Relaxed structures: P-6m2 MoC(11-20) on Pnma Ni2Ge(001)

4 cells of MoC(11-20) on 3 of Ni2Ge(001), with [1-100] along [100]; the film is strained by +0.7% and +0.3% in the plane and −0.4% along its normal. The learned potential PET-MAD placed the film on the substrate, for up to three pairs of terminations. DFT then relaxed up to 6 Å on each side of the interface, with the rest of the substrate held and the rest of the film rigid, and the same atoms of each slab alone.

The interface (32 C, 24 Ge, 32 Mo and 48 Ni atoms), relaxed in r2SCAN+rVV10:
136
Lattice="0 5.0554 0 -11.3602 0 0 0 0 38.4" pbc="T T F"
Ge -8.521 0.935 6.776
Ge -4.734 0.935 6.776
Ge -0.948 0.935 6.776
Ni -8.522 3.397 7.223
Ni -4.735 3.397 7.223
Ni -0.948 3.397 7.223
Ni -10.414 1.75 7.959
Ni -6.628 1.75 7.959
Ni -2.841 1.75 7.959
Ge -10.414 4.139 8.28
Ge -6.628 4.139 8.28
Ge -2.841 4.139 8.28
Ni -8.52 0.259 9.132
Ni -4.733 0.259 9.132
Ni -0.946 0.259 9.132
Ni -8.52 2.771 9.649
Ni -4.733 2.771 9.649
Ni -0.946 2.771 9.649
Ge -10.414 1.485 10.317
Ge -6.627 1.485 10.317
Ge -2.84 1.485 10.317
Ni -10.414 4.196 10.681
Ni -6.628 4.196 10.681
Ni -2.841 4.196 10.681
Ni -8.521 0.862 11.586
Ni -4.734 0.862 11.586
Ni -0.947 0.862 11.586
Ge -8.52 3.592 11.95
Ge -4.733 3.592 11.95
Ge -0.947 3.592 11.95
Ni -10.414 2.302 12.632
Ni -6.627 2.302 12.632
Ni -2.84 2.302 12.632
Ni -10.414 4.83 13.228
Ni -6.627 4.83 13.228
Ni -2.84 4.83 13.228
Ge -8.52 1.064 13.911
Ge -4.733 1.064 13.911
Ge -0.947 1.064 13.911
Ni -8.52 3.397 14.291
Ni -4.733 3.397 14.291
Ni -0.947 3.397 14.291
Ni -2.84 1.702 15.082
Ni -10.399 1.685 15.172
Ni -6.642 1.686 15.172
Ge -2.84 4.005 15.498
Ge -10.391 4.003 15.619
Ge -6.649 4.003 15.619
Ni -4.745 0.244 16.142
Ni -0.935 0.244 16.142
Ni -8.52 0.305 16.287
Ni -4.803 2.787 16.824
Ni -0.876 2.788 16.824
Ni -8.52 2.848 16.881
Ge -2.84 1.512 17.353
Ge -10.305 1.432 17.54
Ge -6.735 1.432 17.54
Ni -2.84 4.239 17.778
Ni -10.298 4.218 18.056
Ni -6.742 4.218 18.056
Ni -4.667 0.864 18.603
Ni -1.013 0.864 18.603
Ge -4.63 3.692 19.108
Ge -1.049 3.692 19.108
Ge -8.52 3.574 19.513
Ni -2.84 2.205 19.629
Ni -10.755 2.23 19.673
Ni -6.284 2.23 19.673
Ni -8.519 0.957 20.05
Ni -2.84 4.901 20.388
Ni -10.926 4.969 20.508
Ni -6.113 4.969 20.509
C -2.84 1.421 21.511
C -11.293 1.423 21.599
C -5.746 1.423 21.599
Mo -4.291 2.966 21.649
Mo -1.388 2.966 21.649
C -8.52 1.368 21.845
Mo -9.873 2.978 21.78
Mo -7.167 2.978 21.78
Mo -4.263 0.435 22.945
Mo -1.416 0.435 22.945
C -2.84 3.807 23.04
Mo -9.951 0.451 23.069
Mo -7.088 0.451 23.069
C -5.676 3.813 23.09
C -0.004 3.813 23.09
C -8.52 3.851 23.171
C -2.84 1.26 24.443
C -8.52 1.278 24.54
C -5.659 1.27 24.485
C -0.021 1.27 24.485
Mo -4.253 2.956 24.501
Mo -1.426 2.956 24.501
Mo -9.948 2.961 24.554
Mo -7.091 2.961 24.554
Mo -4.253 0.426 25.926
Mo -1.426 0.426 25.926
C -2.84 3.798 25.944
Mo -9.946 0.426 25.955
Mo -7.093 0.426 25.955
C -8.52 3.805 25.978
C -5.664 3.8 25.959
C -0.015 3.8 25.96
C -8.521 1.268 27.397
C -5.681 1.268 27.397
C -2.841 1.268 27.397
C -0.001 1.268 27.397
Mo -9.938 2.95 27.405
Mo -7.098 2.95 27.405
Mo -4.258 2.95 27.405
Mo -1.418 2.95 27.405
Mo -9.939 0.424 28.839
Mo -7.099 0.424 28.839
Mo -4.259 0.424 28.839
Mo -1.419 0.424 28.839
C -8.522 3.788 28.834
C -5.682 3.788 28.834
C -2.841 3.788 28.834
C -0.002 3.788 28.834
C -8.522 1.299 30.3
C -5.682 1.299 30.3
C -2.842 1.299 30.3
C -0.002 1.299 30.3
Mo -9.939 2.968 30.303
Mo -7.099 2.968 30.303
Mo -4.259 2.968 30.303
Mo -1.419 2.968 30.303
C -8.52 3.965 31.534
C -5.68 3.965 31.534
C -2.84 3.965 31.534
C 0 3.965 31.534
Mo -9.94 0.347 31.636
Mo -7.099 0.347 31.636
Mo -4.26 0.347 31.636
Mo -1.419 0.347 31.636

The strained slab of P-6m2 MoC(11-20) alone (32 C and 32 Mo atoms), relaxed in r2SCAN+rVV10:
64
Lattice="0 5.0554 0 -11.3602 0 0 0 0 23.04" pbc="T T F"
C -11.358 1.47 6.647
C -8.518 1.47 6.647
C -5.678 1.47 6.647
C -2.838 1.47 6.647
Mo -9.938 2.919 6.561
Mo -7.098 2.919 6.561
Mo -4.258 2.919 6.561
Mo -1.418 2.919 6.561
Mo -9.938 0.48 7.913
Mo -7.098 0.48 7.913
Mo -4.258 0.48 7.913
Mo -1.418 0.48 7.913
C -11.358 3.865 7.908
C -8.518 3.865 7.908
C -5.678 3.865 7.908
C -2.838 3.865 7.908
C -11.358 1.316 9.366
C -8.518 1.316 9.366
C -5.678 1.316 9.366
C -2.838 1.316 9.366
Mo -9.938 3 9.36
Mo -7.098 3 9.36
Mo -4.258 3 9.36
Mo -1.418 3 9.36
Mo -9.938 0.463 10.801
Mo -7.098 0.463 10.801
Mo -4.258 0.463 10.801
Mo -1.418 0.463 10.801
C -11.358 3.84 10.809
C -8.518 3.84 10.809
C -5.678 3.84 10.809
C -2.838 3.84 10.809
C -8.52 1.309 12.248
C -5.68 1.309 12.248
C -2.84 1.309 12.248
C 0 1.309 12.248
Mo -9.937 2.991 12.256
Mo -7.097 2.991 12.256
Mo -4.257 2.991 12.256
Mo -1.417 2.991 12.256
Mo -9.938 0.466 13.689
Mo -7.098 0.466 13.689
Mo -4.258 0.466 13.689
Mo -1.418 0.466 13.689
C -8.52 3.829 13.685
C -5.68 3.829 13.685
C -2.84 3.829 13.685
C 0 3.829 13.685
C -8.521 1.34 15.151
C -5.681 1.34 15.151
C -2.841 1.34 15.151
C 0 1.34 15.151
Mo -9.938 3.009 15.153
Mo -7.098 3.009 15.153
Mo -4.258 3.009 15.153
Mo -1.418 3.009 15.153
C -11.359 4.006 16.384
C -8.519 4.006 16.384
C -5.679 4.006 16.384
C -2.839 4.006 16.384
Mo -9.938 0.388 16.486
Mo -7.098 0.388 16.486
Mo -4.258 0.388 16.486
Mo -1.418 0.388 16.486

The interface (32 C, 24 Ge, 32 Mo and 48 Ni atoms), relaxed in r2SCAN+rVV10:
136
Lattice="0 5.0554 0 -11.3602 0 0 0 0 38.4" pbc="T T F"
Ni -10.41 1.645 6.75
Ni -6.623 1.645 6.75
Ni -2.836 1.645 6.75
Ge -10.412 4.091 6.851
Ge -6.625 4.091 6.851
Ge -2.838 4.091 6.851
Ni -8.519 0.263 7.732
Ni -4.732 0.263 7.732
Ni -0.946 0.263 7.732
Ni -8.519 2.823 8.037
Ni -4.733 2.823 8.037
Ni -0.946 2.823 8.037
Ge -10.413 1.541 8.973
Ge -6.626 1.541 8.973
Ge -2.839 1.541 8.973
Ni -10.413 4.196 9.263
Ni -6.627 4.196 9.263
Ni -2.84 4.196 9.263
Ni -8.518 0.865 10.171
Ni -4.732 0.865 10.171
Ni -0.945 0.865 10.171
Ge -8.519 3.58 10.49
Ge -4.732 3.58 10.49
Ge -0.945 3.58 10.49
Ni -10.412 2.318 11.261
Ni -6.626 2.318 11.261
Ni -2.839 2.318 11.261
Ni -10.414 4.83 11.805
Ni -6.627 4.83 11.805
Ni -2.84 4.83 11.805
Ge -8.52 1.064 12.487
Ge -4.733 1.064 12.487
Ge -0.947 1.064 12.487
Ni -8.52 3.397 12.868
Ni -4.733 3.397 12.868
Ni -0.947 3.397 12.868
Ni -10.414 1.658 13.728
Ni -6.627 1.658 13.728
Ni -2.84 1.658 13.728
Ge -10.414 3.991 14.109
Ge -6.627 3.991 14.109
Ge -2.84 3.991 14.109
Ni -8.509 0.22 14.785
Ni -4.744 0.22 14.779
Ni -0.946 0.22 14.769
Ni -8.482 2.761 15.417
Ni -4.775 2.765 15.422
Ni -0.945 2.754 15.378
Ge -10.387 1.453 16.049
Ge -2.866 1.46 16.045
Ge -6.631 1.452 16.094
Ni -10.336 4.151 16.437
Ni -2.909 4.158 16.437
Ni -6.635 4.159 16.542
Ni -0.953 0.887 17.224
Ni -8.512 0.821 17.287
Ni -4.74 0.819 17.269
Ge -0.946 3.623 17.628
Ge -4.763 3.617 17.924
Ge -8.486 3.619 17.958
Ni -10.444 2.292 18.306
Ni -2.807 2.289 18.31
Ni -6.617 2.213 18.436
Ni -10.501 4.827 18.836
Ni -2.76 4.816 18.859
Ni -6.62 4.901 19.203
Ge -4.51 1.16 19.534
Ge -0.938 1.143 19.589
Ge -8.756 1.159 19.557
Ni -0.936 3.424 20.02
Ni -8 3.165 20.405
Ni -5.149 3.195 20.383
Mo -10.824 0.276 21.608
Mo -2.34 0.275 21.621
Mo -7.97 0.31 21.731
Mo -5.191 0.312 21.736
C -9.326 3.808 21.75
C -6.577 3.76 21.668
C -3.834 3.81 21.748
C -0.899 3.841 21.809
C -0.898 1.159 23.025
Mo -10.836 2.855 23.039
Mo -2.321 2.856 23.038
C -9.444 1.173 23.06
C -6.581 1.183 23.113
C -3.718 1.176 23.063
Mo -8.001 2.862 23.08
Mo -5.16 2.863 23.078
Mo -10.843 0.315 24.507
Mo -8.004 0.323 24.543
Mo -5.156 0.324 24.545
Mo -2.317 0.316 24.509
C -9.435 3.683 24.516
C -6.581 3.697 24.537
C -3.725 3.685 24.516
C -0.899 3.676 24.503
C -9.429 1.156 25.965
C -6.581 1.163 25.979
C -3.731 1.157 25.967
C -0.899 1.154 25.955
Mo -10.842 2.838 25.953
Mo -8.002 2.84 25.97
Mo -5.157 2.84 25.969
Mo -2.316 2.838 25.953
Mo -10.838 0.31 27.416
Mo -7.998 0.31 27.416
Mo -5.158 0.31 27.416
Mo -2.318 0.31 27.416
C -9.421 3.683 27.407
C -6.581 3.683 27.407
C -3.741 3.683 27.407
C -0.901 3.683 27.407
C -9.421 1.148 28.845
C -6.581 1.148 28.845
C -3.741 1.148 28.845
C -0.901 1.148 28.845
Mo -10.839 2.84 28.849
Mo -7.999 2.84 28.849
Mo -5.159 2.84 28.849
Mo -2.319 2.84 28.849
Mo -10.838 0.328 30.313
Mo -7.998 0.328 30.313
Mo -5.158 0.328 30.313
Mo -2.318 0.328 30.313
C -9.421 3.714 30.311
C -6.581 3.714 30.311
C -3.741 3.714 30.311
C -0.901 3.714 30.311
C -9.42 1.325 31.544
C -6.58 1.325 31.544
C -3.74 1.325 31.544
C -0.899 1.325 31.544
Mo -10.839 2.762 31.646
Mo -7.999 2.762 31.646
Mo -5.159 2.762 31.646
Mo -2.319 2.762 31.646

The interface (32 C, 24 Ge, 32 Mo and 48 Ni atoms), relaxed in r2SCAN+rVV10:
136
Lattice="0 5.0554 0 -11.3602 0 0 0 0 38.4" pbc="T T F"
Ni -8.522 0.05 6.762
Ni -4.735 0.05 6.762
Ni -0.949 0.05 6.762
Ni -8.522 2.7 7.186
Ni -4.735 2.7 7.186
Ni -0.949 2.7 7.186
Ge -10.415 1.385 7.354
Ge -6.628 1.385 7.354
Ge -2.841 1.385 7.354
Ni -10.415 4.139 8.022
Ni -6.628 4.139 8.022
Ni -2.841 4.139 8.022
Ni -8.515 0.848 8.982
Ni -4.729 0.848 8.982
Ni -0.942 0.848 8.982
Ge -8.52 3.575 9.318
Ge -4.733 3.575 9.318
Ge -0.947 3.575 9.318
Ni -10.411 2.26 10.007
Ni -6.624 2.26 10.007
Ni -2.838 2.26 10.007
Ni -10.413 4.797 10.561
Ni -6.627 4.797 10.561
Ni -2.84 4.797 10.561
Ge -8.52 1.056 11.279
Ge -4.733 1.056 11.279
Ge -0.946 1.056 11.279
Ni -8.52 3.397 11.656
Ni -4.733 3.397 11.656
Ni -0.947 3.397 11.656
Ni -10.414 1.658 12.516
Ni -6.627 1.658 12.516
Ni -2.84 1.658 12.516
Ge -10.414 3.991 12.897
Ge -6.627 3.991 12.897
Ge -2.84 3.991 12.897
Ni -8.52 0.226 13.579
Ni -4.733 0.226 13.579
Ni -0.947 0.226 13.579
Ni -8.52 2.753 14.176
Ni -4.733 2.753 14.176
Ni -0.947 2.753 14.176
Ge -6.626 1.445 14.838
Ge -10.446 1.466 14.869
Ge -2.807 1.466 14.869
Ni -6.626 4.169 15.224
Ni -10.469 4.172 15.261
Ni -2.783 4.172 15.261
Ni -8.547 0.857 16.034
Ni -4.706 0.857 16.034
Ni -0.946 0.859 16.158
Ge -8.55 3.597 16.489
Ge -4.702 3.596 16.488
Ge -0.946 3.6 16.686
Ni -6.626 2.318 17.077
Ni -10.428 2.292 17.211
Ni -2.824 2.292 17.211
Ni -6.625 4.841 17.683
Ni -10.434 4.827 17.794
Ni -2.817 4.827 17.794
Ge -8.461 1.092 18.319
Ge -4.789 1.092 18.319
Ge -0.945 1.092 18.564
Ni -8.355 3.404 18.846
Ni -4.896 3.404 18.846
Ni -0.944 3.325 19.274
Ni -6.625 1.625 19.601
Ni -10.182 1.49 19.725
Ni -3.068 1.489 19.725
Ge -10.161 4.233 20.032
Ge -3.089 4.232 20.031
Ge -6.625 4.405 20.16
C -9.536 1.174 21.644
C -6.624 1.178 21.55
C -3.712 1.175 21.644
Mo -8.09 2.73 21.588
Mo -5.159 2.73 21.588
Mo -10.941 2.698 21.792
Mo -2.307 2.698 21.792
C -0.944 1.175 21.91
Mo -8.048 0.203 22.965
Mo -5.2 0.203 22.965
C -6.624 3.555 23.008
Mo -10.882 0.191 23.065
Mo -2.366 0.191 23.065
C -9.443 3.576 23.076
C -3.805 3.576 23.076
C -0.944 3.605 23.182
C -6.624 1.026 24.443
C -9.439 1.03 24.483
C -3.809 1.03 24.483
C -0.944 1.036 24.533
Mo -8.036 2.721 24.486
Mo -5.212 2.721 24.486
Mo -10.873 2.719 24.553
Mo -2.374 2.719 24.553
Mo -8.037 0.189 25.922
Mo -5.211 0.189 25.922
C -6.624 3.56 25.935
Mo -10.877 0.188 25.951
Mo -2.371 0.188 25.951
C -9.447 3.564 25.955
C -3.801 3.563 25.955
C -0.944 3.57 25.977
C -9.466 1.032 27.391
C -6.626 1.032 27.391
C -3.786 1.032 27.391
C -0.946 1.032 27.391
Mo -10.883 2.715 27.399
Mo -8.043 2.715 27.399
Mo -5.202 2.715 27.399
Mo -2.362 2.715 27.399
Mo -10.884 0.189 28.833
Mo -8.044 0.189 28.833
Mo -5.204 0.189 28.833
Mo -2.364 0.189 28.833
C -9.466 3.552 28.829
C -6.626 3.552 28.829
C -3.786 3.552 28.829
C -0.946 3.552 28.829
C -9.466 1.063 30.294
C -6.626 1.063 30.294
C -3.786 1.063 30.294
C -0.946 1.063 30.294
Mo -10.883 2.732 30.297
Mo -8.043 2.732 30.297
Mo -5.203 2.732 30.297
Mo -2.363 2.732 30.297
C -9.464 3.729 31.528
C -6.624 3.729 31.528
C -3.784 3.729 31.528
C -0.944 3.729 31.528
Mo -10.884 0.111 31.63
Mo -8.044 0.111 31.63
Mo -5.204 0.111 31.63
Mo -2.364 0.111 31.63
